Relaxed point defects in Mg3P2O8 (R-3m)

Each is one defect in a periodic cell, named by the atoms that it adds and removes. Nearby atoms may have rearranged, and its site needn't be the most stable one. Unless it was free, the lattice is the bulk crystal's, which may come from another functional.

Mg in place of one P atom (Mg25O64P15, charge -3), loosely relaxed in r2SCAN:
104
Lattice="-5.8475 3.376 8.5707 -5.8475 -3.376 -8.5707 0 -6.7521 8.5707" pbc="T T T"
Mg -5.847 -5.047 -6.337
Mg -7.292 -2.543 -6.343
Mg -4.402 -2.543 -6.342
O -5.847 -3.376 -5.574
Mg -5.848 -3.376 -3.669
O -5.847 -5.253 -3.242
O -7.472 -2.439 -3.239
O -4.223 -2.439 -3.239
Mg -5.848 -8.398 -2.17
Mg -7.254 -5.887 -2.203
Mg -4.441 -5.887 -2.203
Mg -8.726 -3.339 -2.202
Mg -2.969 -3.339 -2.202
Mg -10.198 -0.865 -2.167
Mg -7.319 -0.903 -2.202
Mg -4.376 -0.903 -2.202
Mg -1.498 -0.865 -2.167
O -5.848 -6.778 -0.986
O -7.122 -4.113 -1.022
O -4.573 -4.113 -1.022
O -5.847 -1.904 -1.022
O -8.793 -1.676 -0.986
O -2.901 -1.676 -0.986
P -5.847 -3.377 -0.608
P -5.848 -6.736 0.582
P -8.757 -1.697 0.583
P -2.938 -1.697 0.583
O -5.848 -8.182 1.042
O -7.123 -5.984 1.027
O -4.573 -5.984 1.027
O -5.847 -3.377 1.011
O -8.742 -3.178 1.027
O -2.953 -3.178 1.027
O -10.009 -0.975 1.043
O -7.468 -0.97 1.027
O -4.227 -0.97 1.027
O -1.686 -0.975 1.044
Mg -8.735 -6.75 2.149
Mg -2.96 -6.75 2.149
Mg -10.212 -4.191 2.149
Mg -7.294 -4.212 2.127
Mg -4.401 -4.212 2.127
Mg -1.482 -4.191 2.149
Mg -5.847 -1.706 2.127
Mg -7.324 0.811 2.149
Mg -4.37 0.811 2.149
O -7.121 -7.403 3.238
O -4.574 -7.403 3.238
O -9.97 -2.467 3.238
O -1.725 -2.467 3.238
O -8.697 -0.26 3.238
O -2.998 -0.26 3.238
O -5.847 -5.225 3.263
O -8.759 -5.058 3.258
O -2.936 -5.058 3.258
O -7.447 -2.453 3.263
O -4.247 -2.453 3.263
O -5.847 -0.014 3.258
P -5.847 -6.707 3.71
P -8.731 -1.712 3.711
P -2.964 -1.712 3.711
P -8.762 -5.06 4.863
P -2.933 -5.06 4.863
P -5.848 -0.011 4.864
O -5.847 -6.695 5.302
O -8.777 -6.517 5.308
O -2.918 -6.516 5.308
O -10.031 -4.344 5.308
O -7.491 -4.326 5.325
O -4.204 -4.326 5.325
O -1.664 -4.344 5.308
O -8.72 -1.718 5.302
O -2.975 -1.718 5.302
O -5.847 -1.479 5.325
O -7.101 0.73 5.308
O -4.594 0.73 5.309
Mg -5.848 -5.081 6.448
Mg -7.323 -2.524 6.449
Mg -4.372 -2.525 6.449
O -10.048 -5.802 7.544
O -1.646 -5.802 7.544
O -5.847 1.475 7.545
O -7.504 -5.798 7.559
O -4.191 -5.798 7.559
O -8.773 -3.6 7.559
O -2.922 -3.6 7.559
O -5.847 -3.377 7.558
O -7.116 -0.731 7.56
O -4.578 -0.731 7.56
P -8.782 -5.071 8.004
P -2.913 -5.071 8.004
P -5.847 0.012 8.005
P -5.847 -3.377 9.158
O -8.778 -5.069 9.61
O -2.917 -5.069 9.609
O -5.848 -4.847 9.604
O -7.12 -2.643 9.604
O -4.575 -2.642 9.604
O -5.847 0.007 9.611
O -7.118 -4.111 11.825
O -4.576 -4.11 11.826
O -5.847 -1.909 11.826
P -5.847 -3.377 12.28
O -5.847 -3.377 13.878

Mg in place of one P atom (Mg25O64P15, charge -2, atomic moments summing to 0.8 μB), loosely relaxed in r2SCAN:
104
Lattice="-5.8475 3.376 8.5707 -5.8475 -3.376 -8.5707 0 -6.7521 8.5707" pbc="T T T"
Mg -5.847 -5.037 -6.412
Mg -7.285 -2.547 -6.414
Mg -4.409 -2.547 -6.413
O -5.847 -3.376 -5.599
Mg -5.846 -3.371 -3.719
O -5.847 -5.234 -3.204
O -7.456 -2.447 -3.201
O -4.24 -2.448 -3.197
Mg -5.847 -8.413 -2.157
Mg -8.771 -3.352 -2.17
Mg -2.926 -3.352 -2.171
Mg -10.209 -0.858 -2.155
Mg -7.33 -0.856 -2.17
Mg -4.365 -0.858 -2.17
Mg -1.486 -0.858 -2.156
O -7.118 -4.111 -1.054
O -4.576 -4.112 -1.053
O -5.848 -1.909 -1.052
O -5.847 -6.771 -0.991
O -8.787 -1.679 -0.99
O -2.907 -1.679 -0.99
P -5.847 -3.377 -0.617
P -5.848 -6.732 0.581
P -8.753 -1.7 0.582
P -2.942 -1.699 0.582
O -5.847 -8.182 1.031
O -7.123 -5.985 1.027
O -4.572 -5.985 1.027
O -5.847 -3.378 0.996
O -8.744 -3.178 1.028
O -2.951 -3.178 1.027
O -10.008 -0.975 1.032
O -7.469 -0.969 1.028
O -4.227 -0.969 1.028
O -1.687 -0.975 1.032
Mg -7.298 -4.214 2.133
Mg -4.397 -4.214 2.132
Mg -5.847 -1.702 2.133
Mg -8.745 -6.752 2.153
Mg -2.95 -6.752 2.153
Mg -10.219 -4.198 2.153
Mg -1.476 -4.198 2.153
Mg -7.322 0.82 2.153
Mg -4.372 0.82 2.153
O -7.122 -7.435 3.25
O -4.572 -7.434 3.25
O -5.847 -5.247 3.26
O -8.762 -5.059 3.261
O -2.933 -5.06 3.261
O -10 -2.452 3.252
O -1.694 -2.452 3.252
O -7.467 -2.441 3.26
O -4.227 -2.442 3.26
O -8.724 -0.243 3.251
O -2.97 -0.243 3.251
O -5.847 -0.011 3.261
P -5.847 -6.726 3.713
P -8.748 -1.702 3.713
P -2.947 -1.702 3.713
P -8.765 -5.061 4.863
P -2.93 -5.061 4.864
P -5.848 -0.008 4.863
O -5.847 -6.71 5.306
O -8.778 -6.52 5.311
O -2.918 -6.52 5.311
O -10.035 -4.343 5.311
O -7.493 -4.327 5.321
O -4.202 -4.328 5.321
O -1.66 -4.343 5.312
O -8.733 -1.71 5.307
O -2.961 -1.711 5.307
O -5.848 -1.477 5.321
O -7.105 0.732 5.312
O -4.591 0.733 5.312
Mg -5.848 -5.072 6.44
Mg -10.252 -2.546 6.401
Mg -7.315 -2.529 6.44
Mg -4.38 -2.529 6.44
Mg -1.443 -2.546 6.401
O -10.045 -5.8 7.548
O -1.65 -5.8 7.548
O -5.848 1.471 7.548
O -7.5 -5.796 7.556
O -4.194 -5.797 7.555
O -8.769 -3.597 7.556
O -2.925 -3.598 7.556
O -5.847 -3.376 7.556
O -7.117 -0.734 7.555
O -4.578 -0.734 7.556
P -8.777 -5.068 8.002
P -2.918 -5.068 8.002
P -5.848 0.006 8.003
P -5.848 -3.377 9.158
O -8.772 -5.065 9.604
O -2.923 -5.065 9.604
O -5.847 -4.846 9.605
O -7.12 -2.642 9.605
O -4.575 -2.642 9.606
O -5.847 0.001 9.604
O -7.119 -4.111 11.832
O -4.576 -4.111 11.832
O -5.847 -1.908 11.832
P -5.847 -3.377 12.284
O -5.848 -3.377 13.884

P in place of one O atom (Mg24O63P17, charge +1), loosely relaxed in r2SCAN:
104
Lattice="-5.8475 3.376 8.5707 -5.8475 -3.376 -8.5707 0 -6.7521 8.5707" pbc="T T T"
Mg -4.42 -2.511 -6.339
O -5.844 -3.427 -5.327
P -5.825 -3.465 -3.732
O -5.807 -4.924 -3.275
O -7.138 -2.787 -3.313
O -4.58 -2.689 -3.29
Mg -7.297 -5.924 -2.145
Mg -4.422 -0.858 -2.078
O -5.854 -1.966 -1.074
O -8.881 -1.77 -1.112
O -5.858 -6.743 -0.994
O -7.116 -4.155 -1.024
O -4.562 -4.147 -1.029
O -2.929 -1.701 -1.03
P -5.841 -3.413 -0.59
P -8.869 -1.67 0.441
P -5.866 -6.733 0.6
P -2.925 -1.691 0.569
O -7.56 -0.671 0.709
O -4.59 -5.992 1.035
O -5.839 -3.353 1.015
O -2.916 -3.159 1.023
O -8.682 -3.054 1.012
O -4.201 -0.952 1.016
O -1.656 -0.953 1.018
O -10.075 -0.933 0.984
O -5.878 -8.193 1.076
O -7.135 -5.995 1.066
Mg -7.273 -4.211 2.14
Mg -4.362 -4.209 2.122
Mg -1.464 0.829 2.138
Mg -8.762 -6.735 2.17
Mg -2.932 -6.695 2.158
Mg -10.227 -4.217 2.181
Mg -5.739 -1.701 2.195
O -4.545 -7.468 3.244
O -10.005 -2.428 3.225
O -7.448 -2.388 3.197
O -8.743 -0.233 3.216
O -7.104 -7.478 3.332
O -5.824 -5.254 3.262
O -8.724 -5.022 3.307
O -2.905 -5.039 3.267
O -4.177 -2.437 3.259
O -1.636 -2.419 3.256
O -2.928 -0.226 3.257
O -5.846 -0.007 3.262
P -5.801 -6.726 3.695
P -8.738 -1.698 3.686
P -2.91 -1.694 3.711
P -8.776 -5.067 4.904
P -2.892 -5.052 4.864
P -5.848 -0.021 4.872
O -5.773 -6.748 5.275
O -8.852 -6.543 5.31
O -2.927 -6.514 5.323
O -10.027 -4.308 5.344
O -4.151 -4.285 5.304
O -1.621 -4.325 5.316
O -8.732 -1.724 5.285
O -2.918 -1.714 5.307
O -5.845 -1.491 5.319
O -7.127 0.72 5.297
O -4.578 0.715 5.313
O -7.478 -4.432 5.459
Mg -7.36 -7.745 5.945
Mg -5.649 -5.055 6.35
Mg -1.486 -7.583 6.43
Mg -10.228 -2.546 6.445
Mg -2.948 -0.071 6.431
Mg -8.765 -0.018 6.422
Mg -0.036 -5.048 6.453
Mg -7.301 -2.565 6.496
Mg -4.37 -2.53 6.461
O -7.126 -0.759 7.55
O -5.872 1.448 7.542
O -10.196 -5.769 7.611
O -4.146 -5.79 7.56
O -1.623 -5.793 7.573
O -8.792 -3.636 7.608
O -2.897 -3.583 7.563
O -5.819 -3.408 7.587
O -4.579 -0.754 7.558
P -7.243 -6.331 7.9
P -2.889 -5.051 8.019
P -5.857 -0.019 7.996
P -8.935 -5.068 8.139
P -5.817 -3.353 9.191
O -2.91 -5.047 9.621
O -7.102 -2.619 9.609
O -4.544 -2.602 9.621
O -5.829 -0.005 9.596
O -8.885 -5.022 9.737
O -5.806 -4.785 9.733
Mg -4.371 -5.889 10.742
Mg -7.292 -0.833 10.726
Mg -5.865 1.68 10.679
Mg -7.32 -5.775 10.899
O -4.563 -4.08 11.881
O -7.128 -4.041 11.883
O -5.819 -1.87 11.855
P -5.833 -3.335 12.315
O -5.861 -3.348 13.908
Mg -4.445 -4.219 14.995

P in place of one O atom (Mg24O63P17, charge +3), loosely relaxed in r2SCAN:
104
Lattice="-5.8475 3.376 8.5707 -5.8475 -3.376 -8.5707 0 -6.7521 8.5707" pbc="T T T"
O -5.859 -3.431 -5.32
P -5.828 -3.458 -3.726
O -5.804 -4.917 -3.27
O -7.14 -2.78 -3.302
O -4.591 -2.671 -3.271
Mg -7.263 -1.042 -2.506
Mg -7.286 -5.922 -2.157
Mg -4.408 -5.895 -2.113
Mg -8.748 -3.429 -2.111
Mg -2.947 -3.385 -2.132
Mg -4.397 -0.839 -2.087
O -5.893 -1.921 -1.051
O -8.72 -1.584 -1.102
O -5.857 -6.747 -0.994
O -7.123 -4.137 -1.01
O -4.576 -4.11 -1.015
O -2.918 -1.692 -1.037
P -5.856 -3.387 -0.573
P -8.825 -1.581 0.46
P -5.888 -6.73 0.597
P -2.914 -1.695 0.563
O -7.499 -0.529 0.818
O -5.895 -8.2 1.049
O -5.847 -3.337 1.031
O -2.908 -3.163 1.01
O -8.615 -2.965 0.986
O -4.197 -0.955 1.01
O -1.64 -0.966 1.01
O -10.05 -0.884 0.978
O -7.158 -5.997 1.067
O -4.618 -5.99 1.05
Mg -4.354 -4.194 2.115
Mg -1.454 -4.186 2.141
Mg -0.026 -1.712 2.141
Mg -1.469 0.803 2.115
Mg -4.49 -9.256 2.207
Mg -8.741 -6.791 2.163
Mg -3 -6.677 2.208
Mg -10.235 -4.219 2.204
Mg -7.262 -4.228 2.161
Mg -5.733 -1.719 2.228
Mg -4.302 0.759 2.226
Mg -7.465 0.932 2.789
O -2.882 -5.027 3.25
O -10.034 -2.486 3.222
O -7.479 -2.38 3.222
O -7.121 -7.504 3.303
O -4.566 -7.492 3.258
O -5.833 -5.274 3.303
O -8.748 -5.078 3.303
O -4.165 -2.435 3.262
O -1.626 -2.438 3.26
O -8.869 -0.273 3.256
O -2.898 -0.239 3.262
O -5.812 -0.021 3.276
P -5.83 -6.763 3.691
P -8.794 -1.737 3.706
P -2.891 -1.707 3.721
P -2.844 -5.041 4.844
P -8.76 -5.072 4.911
P -5.798 -0.03 4.886
O -7.108 0.726 5.228
O -5.799 -6.781 5.282
O -2.907 -6.506 5.299
O -1.568 -4.333 5.301
O -4.086 -4.243 5.268
O -8.776 -1.726 5.297
O -2.899 -1.703 5.313
O -5.813 -1.493 5.332
O -4.539 0.714 5.333
O -8.729 -6.535 5.402
O -7.478 -4.368 5.404
O -10.02 -4.344 5.361
Mg -5.654 -5.005 6.063
Mg -1.466 -7.572 6.438
Mg -7.31 -2.517 6.388
Mg -0.022 -5.052 6.457
Mg -4.329 -2.526 6.458
O -4.208 -5.751 7.518
O -5.911 -3.473 7.467
O -7.087 -0.75 7.526
O -5.818 1.449 7.527
O -10.063 -5.791 7.625
O -1.654 -5.799 7.555
O -8.789 -3.579 7.626
O -2.903 -3.579 7.56
O -4.531 -0.76 7.589
P -2.92 -5.051 7.997
P -5.823 -0.015 7.995
P -8.941 -4.965 8.219
P -7.009 -6.083 8.287
P -5.966 -3.385 9.029
O -6.212 -5.061 9.386
O -7.183 -2.674 9.549
O -2.958 -5.085 9.601
O -4.663 -2.875 9.557
O -5.808 -0.023 9.594
O -8.919 -4.979 9.795
O -4.601 -4.15 11.792
O -7.122 -4 11.826
O -5.788 -1.885 11.792
P -5.816 -3.334 12.276
O -5.818 -3.354 13.867
Mg -4.4 -4.229 14.958

P in place of one O atom (Mg24O63P17, charge +5), loosely relaxed in r2SCAN:
104
Lattice="-5.8475 3.376 8.5707 -5.8475 -3.376 -8.5707 0 -6.7521 8.5707" pbc="T T T"
O -5.856 -3.402 -5.363
P -5.835 -3.402 -3.757
O -5.854 -4.867 -3.329
O -7.142 -2.718 -3.341
O -4.567 -2.647 -3.328
Mg -4.45 -5.852 -2.353
Mg -7.257 -1.011 -2.445
Mg -8.755 -3.427 -2.075
Mg -2.919 -3.417 -1.951
Mg -1.399 -0.781 -1.914
O -5.84 -6.609 -1.143
O -4.618 -4.046 -1.072
O -5.898 -1.84 -1.086
O -8.733 -1.592 -1.075
O -7.134 -4.077 -1.023
O -2.931 -1.658 -1.004
P -5.872 -3.307 -0.594
P -5.71 -6.436 0.404
P -8.842 -1.635 0.472
O -5.136 -7.992 0.648
P -2.954 -1.653 0.593
O -7.449 -0.653 0.909
O -7.029 -6.07 0.997
O -4.502 -5.715 0.952
O -5.871 -3.275 1.008
O -2.929 -3.123 1.023
O -8.667 -3.014 1.014
O -10.03 -0.871 0.997
O -4.235 -0.923 1.039
O -1.672 -0.92 1.033
Mg -8.732 -6.809 2.134
Mg -2.919 -6.636 2.097
Mg -0.062 -1.709 2.139
Mg -10.229 -4.214 2.216
Mg -7.245 -4.205 2.159
Mg -4.351 -4.086 2.159
Mg -1.48 -4.141 2.162
Mg -5.809 -1.654 2.23
Mg -4.419 0.797 2.206
Mg -10.194 0.748 2.281
Mg -1.619 0.701 2.277
O -6.984 -7.582 3.094
O -4.464 -7.51 3.109
O -5.795 -5.313 3.224
O -8.706 -5.108 3.246
O -2.903 -5.034 3.227
O -7.472 -2.414 3.238
O -10.035 -2.472 3.251
O -4.238 -2.41 3.283
O -1.69 -2.39 3.264
O -8.832 -0.295 3.258
O -3.014 -0.22 3.302
O -5.878 0.004 3.387
P -5.76 -6.797 3.596
Mg -7.585 1.038 3.621
P -8.771 -1.766 3.72
P -2.965 -1.691 3.746
P -2.882 -5.052 4.818
P -8.746 -5.107 4.859
P -5.742 -0.089 4.97
O -5.777 -6.822 5.189
O -8.7 -6.575 5.323
O -2.88 -6.516 5.293
O -10.031 -4.381 5.256
O -4.126 -4.275 5.257
O -1.628 -4.286 5.252
O -8.739 -1.701 5.306
O -2.953 -1.688 5.33
O -7.499 -4.382 5.405
O -5.79 -1.544 5.391
O -7.054 0.683 5.406
O -4.5 0.675 5.387
Mg -5.688 -5.038 6.066
Mg -0.103 -5.035 6.199
Mg -4.391 2.471 6.285
Mg -4.351 -7.59 6.425
Mg -7.291 -2.538 6.375
Mg -1.486 -2.5 6.353
Mg -4.337 -2.561 6.502
O -10.274 -5.952 7.37
O -4.189 -5.759 7.512
O -5.937 -3.532 7.466
O -1.599 -5.718 7.573
O -9.112 -3.648 7.575
O -2.907 -3.563 7.569
O -7.081 -0.791 7.585
O -4.534 -0.789 7.636
O -5.796 1.426 7.583
P -2.915 -5.036 8.005
P -5.817 -0.04 8.043
P -9.742 -4.846 8.191
P -7.234 -6.027 8.651
P -5.972 -3.414 9.013
O -8.673 -5.294 9.338
O -6.176 -5.114 9.464
O -7.227 -2.735 9.479
O -2.939 -5.093 9.61
O -4.686 -2.9 9.553
O -5.819 -0.028 9.64
O -7.145 -3.973 11.741
O -4.614 -4.15 11.776
O -5.813 -1.88 11.77
P -5.829 -3.332 12.236
O -5.873 -3.41 13.813

P in place of one O atom (Mg24O63P17, charge -1), loosely relaxed in r2SCAN:
104
Lattice="-5.8475 3.376 8.5707 -5.8475 -3.376 -8.5707 0 -6.7521 8.5707" pbc="T T T"
Mg -4.389 -2.55 -6.395
O -5.859 -3.399 -5.328
P -5.851 -3.41 -3.728
O -5.849 -4.875 -3.276
O -7.145 -2.702 -3.299
O -4.596 -2.657 -3.28
Mg -7.316 -0.95 -2.328
Mg -2.938 -3.373 -2.165
Mg -5.844 -8.426 -2.135
Mg -4.396 -5.918 -2.136
O -5.836 -1.97 -1.056
O -5.877 -6.735 -1.018
O -7.125 -4.143 -1.037
O -4.57 -4.147 -1.034
O -8.812 -1.789 -1.016
O -2.937 -1.681 -1.037
P -5.847 -3.417 -0.584
P -5.868 -6.741 0.58
P -8.81 -1.804 0.581
P -2.938 -1.68 0.564
O -5.886 -8.206 1.033
O -7.141 -6.006 1.033
O -4.609 -5.993 1.034
O -5.85 -3.405 1.016
O -8.853 -3.281 1.019
O -2.936 -3.15 1.013
O -10.059 -1.007 1.013
O -4.209 -0.946 1.014
O -1.664 -0.947 1.014
O -7.545 -1.203 1.152
Mg -8.78 -6.727 2.132
Mg -7.335 -4.225 2.132
Mg -4.392 -4.229 2.121
Mg -2.91 -6.74 2.175
Mg -10.244 -4.214 2.188
Mg -5.863 -1.71 2.166
O -4.568 -7.491 3.223
O -2.909 -5.043 3.242
O -4.201 -2.419 3.243
O -1.657 -2.419 3.242
O -2.929 -0.215 3.244
O -5.872 0.014 3.232
O -7.123 -7.491 3.253
O -5.845 -5.278 3.254
O -8.764 -5.068 3.286
O -7.505 -2.484 3.311
O -10.05 -2.427 3.265
O -8.761 -0.243 3.259
P -5.832 -6.761 3.671
P -8.765 -1.707 3.72
P -2.929 -1.685 3.69
P -2.896 -5.045 4.842
P -5.872 0.014 4.838
P -8.778 -5.06 4.882
O -5.801 -6.78 5.241
O -8.792 -6.529 5.33
O -2.921 -6.509 5.29
O -10.055 -4.322 5.307
O -7.513 -4.315 5.331
O -4.158 -4.278 5.27
O -1.627 -4.314 5.295
O -8.78 -1.693 5.322
O -2.927 -1.686 5.29
O -5.868 -1.456 5.29
O -7.142 0.747 5.302
O -4.598 0.746 5.29
Mg -5.76 -5.006 6.244
Mg -1.473 -7.586 6.405
Mg -4.391 -2.487 6.415
Mg -1.465 -2.53 6.422
Mg -2.965 -0.019 6.416
Mg -4.44 -7.565 6.496
Mg -10.231 -7.54 6.517
Mg -7.357 -2.562 6.519
O -4.134 -5.776 7.511
O -1.617 -5.785 7.537
O -2.898 -3.574 7.533
O -7.148 -0.715 7.539
O -4.608 -0.715 7.51
O -5.878 1.484 7.539
O -10.15 -5.741 7.571
O -8.872 -3.529 7.574
O -5.78 -3.292 7.555
P -7.117 -6.021 7.883
P -2.887 -5.044 7.985
P -5.871 0.014 7.981
P -8.839 -5.025 8.062
P -5.767 -3.284 9.152
O -2.901 -5.047 9.586
O -7.081 -2.602 9.585
O -4.509 -2.509 9.59
O -5.863 0.009 9.582
O -8.939 -4.968 9.696
O -5.653 -4.681 9.722
Mg -7.303 -5.912 10.517
Mg -4.374 -5.884 10.737
Mg -1.458 -5.898 10.691
Mg -7.305 -0.843 10.685
Mg -5.846 1.684 10.686
O -7.093 -4.107 11.829
O -5.847 -1.898 11.836
O -4.526 -4.073 11.881
P -5.828 -3.371 12.291
O -5.848 -3.366 13.893

P in place of one O atom (Mg24O63P17, charge -3), loosely relaxed in r2SCAN:
104
Lattice="-5.8475 3.376 8.5707 -5.8475 -3.376 -8.5707 0 -6.7521 8.5707" pbc="T T T"
P -5.342 -3.069 -5.509
P -5.748 -3.305 -3.613
O -5.818 -4.804 -3.15
O -7.082 -2.619 -3.148
O -4.508 -2.589 -2.967
Mg -7.279 -5.846 -2.182
Mg -8.714 -3.363 -2.179
Mg -4.382 -5.873 -2.144
Mg -2.91 -3.383 -2.093
Mg -1.475 -0.837 -2.116
O -5.895 -6.648 -1.054
O -8.716 -1.761 -1.054
O -7.108 -4.091 -0.99
O -2.927 -1.677 -0.998
O -4.567 -4.103 -0.927
O -5.848 -1.884 -0.927
P -5.844 -3.361 -0.508
P -5.953 -6.608 0.537
P -8.71 -1.832 0.538
P -2.947 -1.689 0.591
O -6.036 -8.075 0.896
O -10.022 -1.171 0.898
O -7.2 -5.886 1.036
O -4.659 -5.945 1.019
O -8.708 -3.274 1.036
O -2.941 -3.157 1.048
O -7.489 -1.044 1.02
O -4.216 -0.951 1.048
O -1.684 -0.959 1.02
O -5.861 -3.371 1.087
Mg -4.423 -4.224 2.19
Mg -5.88 -1.699 2.19
Mg -8.793 -6.695 2.348
Mg -10.203 -4.249 2.343
Mg -7.355 -4.235 2.326
O -7.099 -7.351 3.265
O -4.507 -7.193 3.322
O -5.872 -5.147 3.31
O -2.919 -5.045 3.267
O -9.928 -2.453 3.266
O -7.405 -2.493 3.31
O -4.195 -2.409 3.279
O -1.662 -2.431 3.272
O -8.495 -0.289 3.323
O -2.949 -0.205 3.272
O -5.841 0.015 3.267
O -8.799 -5.066 3.441
P -5.828 -6.631 3.735
P -8.668 -1.714 3.736
P -2.921 -1.673 3.71
P -2.921 -5.053 4.857
P -5.847 0.016 4.857
O -8.794 -6.676 5.314
O -5.839 -6.707 5.34
P -8.792 -5.063 5.312
O -10.19 -4.259 5.316
O -7.398 -4.259 5.324
O -4.183 -4.31 5.326
O -1.658 -4.299 5.315
O -8.738 -1.686 5.341
O -2.922 -1.674 5.314
O -5.835 -1.449 5.327
O -4.563 0.733 5.315
O -2.902 -6.5 5.359
O -7.091 0.756 5.359
Mg -7.288 -7.592 6.424
Mg -5.848 -5.039 6.429
Mg -0.034 -5.025 6.386
Mg -7.298 -2.526 6.431
Mg -4.377 -2.515 6.445
Mg -4.38 2.502 6.386
Mg -4.397 -7.561 6.48
O -10.225 -5.89 7.53
O -7.352 -5.86 7.541
P -8.725 -5.025 7.503
O -8.763 -3.418 7.543
O -4.198 -5.765 7.576
O -1.672 -5.777 7.567
O -2.918 -3.564 7.55
O -5.819 -3.347 7.57
O -7.102 -0.733 7.577
O -4.556 -0.724 7.55
O -5.85 1.462 7.568
P -2.931 -5.023 8.024
P -5.826 -0.006 8.025
P -5.855 -3.368 9.17
O -8.785 -5.061 9.338
Mg -10.448 -6.02 9.443
O -2.966 -5.006 9.624
O -5.865 -4.839 9.602
O -7.134 -2.641 9.602
O -4.592 -2.639 9.647
O -5.828 -0.046 9.624
Mg -7.466 -5.942 10.577
Mg -8.889 -3.476 10.575
Mg -4.445 -5.883 10.694
Mg -1.521 -5.842 10.721
Mg -7.329 -0.888 10.694
Mg -5.827 1.621 10.728
O -7.183 -4.134 11.806
O -4.643 -4.139 11.842
O -5.917 -1.932 11.842
P -5.922 -3.406 12.277
O -5.906 -3.397 13.873

P in place of one O atom (Mg24O63P17, charge +2, atomic moments summing to 0.6 μB), loosely relaxed in r2SCAN:
104
Lattice="-5.8475 3.376 8.5707 -5.8475 -3.376 -8.5707 0 -6.7521 8.5707" pbc="T T T"
Mg -4.441 -2.505 -6.33
O -5.848 -3.436 -5.331
P -5.823 -3.479 -3.737
O -5.798 -4.936 -3.277
O -7.144 -2.817 -3.321
O -4.588 -2.687 -3.293
Mg -7.295 -5.924 -2.15
Mg -4.39 -5.906 -2.124
Mg -4.41 -0.854 -2.087
O -5.884 -1.942 -1.083
O -8.811 -1.687 -1.122
O -5.856 -6.746 -0.991
O -7.121 -4.148 -1.022
O -4.57 -4.122 -1.03
O -2.93 -1.698 -1.035
P -5.852 -3.397 -0.59
P -8.873 -1.655 0.44
P -5.873 -6.733 0.602
P -2.926 -1.694 0.565
O -7.551 -0.631 0.731
O -4.597 -5.994 1.039
O -5.845 -3.338 1.014
O -2.914 -3.161 1.015
O -8.668 -3.036 0.988
O -4.207 -0.958 1.01
O -1.656 -0.957 1.011
O -10.072 -0.92 0.978
O -5.882 -8.195 1.077
O -7.142 -6 1.072
Mg -7.269 -4.217 2.144
Mg -4.355 -4.203 2.109
Mg -1.449 -4.2 2.146
Mg -0.025 -1.706 2.117
Mg -1.477 0.81 2.127
Mg -8.762 -6.755 2.164
Mg -2.943 -6.681 2.179
Mg -10.239 -4.236 2.187
Mg -5.72 -1.717 2.235
Mg -4.379 0.837 2.157
Mg -7.358 0.975 2.473
O -10.006 -2.447 3.218
O -7.454 -2.39 3.196
O -8.769 -0.244 3.223
O -2.934 -0.229 3.25
O -7.108 -7.486 3.35
O -4.546 -7.468 3.25
O -5.823 -5.255 3.269
O -8.73 -5.046 3.317
O -2.895 -5.029 3.262
O -4.168 -2.445 3.261
O -1.632 -2.418 3.256
O -5.835 -0.012 3.275
P -5.803 -6.728 3.692
P -8.749 -1.711 3.689
P -2.905 -1.695 3.713
P -8.763 -5.058 4.915
P -2.872 -5.041 4.857
P -5.831 -0.021 4.883
O -5.773 -6.744 5.28
O -2.922 -6.502 5.317
O -4.123 -4.258 5.287
O -1.599 -4.323 5.313
O -8.739 -1.724 5.286
O -2.912 -1.708 5.308
O -5.83 -1.49 5.327
O -7.115 0.726 5.288
O -4.56 0.717 5.323
O -8.798 -6.529 5.378
O -7.467 -4.405 5.449
O -10.017 -4.316 5.362
Mg -7.327 -7.781 5.882
Mg -5.631 -5.02 6.241
Mg -1.483 -7.577 6.434
Mg -2.931 -0.067 6.444
Mg -8.766 -0.012 6.422
Mg -4.443 2.513 6.403
Mg -0.036 -5.047 6.456
Mg -7.292 -2.54 6.466
Mg -4.356 -2.522 6.471
O -4.177 -5.774 7.541
O -7.111 -0.755 7.545
O -5.851 1.45 7.543
O -10.15 -5.783 7.627
O -1.639 -5.793 7.568
O -8.78 -3.618 7.627
O -2.902 -3.58 7.561
O -5.852 -3.442 7.561
O -4.558 -0.749 7.571
P -7.208 -6.325 8.002
P -2.906 -5.049 8.009
P -5.845 -0.017 7.999
P -8.954 -5.022 8.18
P -5.867 -3.384 9.16
O -2.933 -5.059 9.612
O -5.931 -4.873 9.647
O -4.584 -2.683 9.612
O -7.127 -2.637 9.601
O -5.822 -0.012 9.598
O -8.879 -5.012 9.762
O -5.813 -1.868 11.847
O -4.582 -4.099 11.853
O -7.134 -4.019 11.886
P -5.832 -3.327 12.311
O -5.844 -3.345 13.904
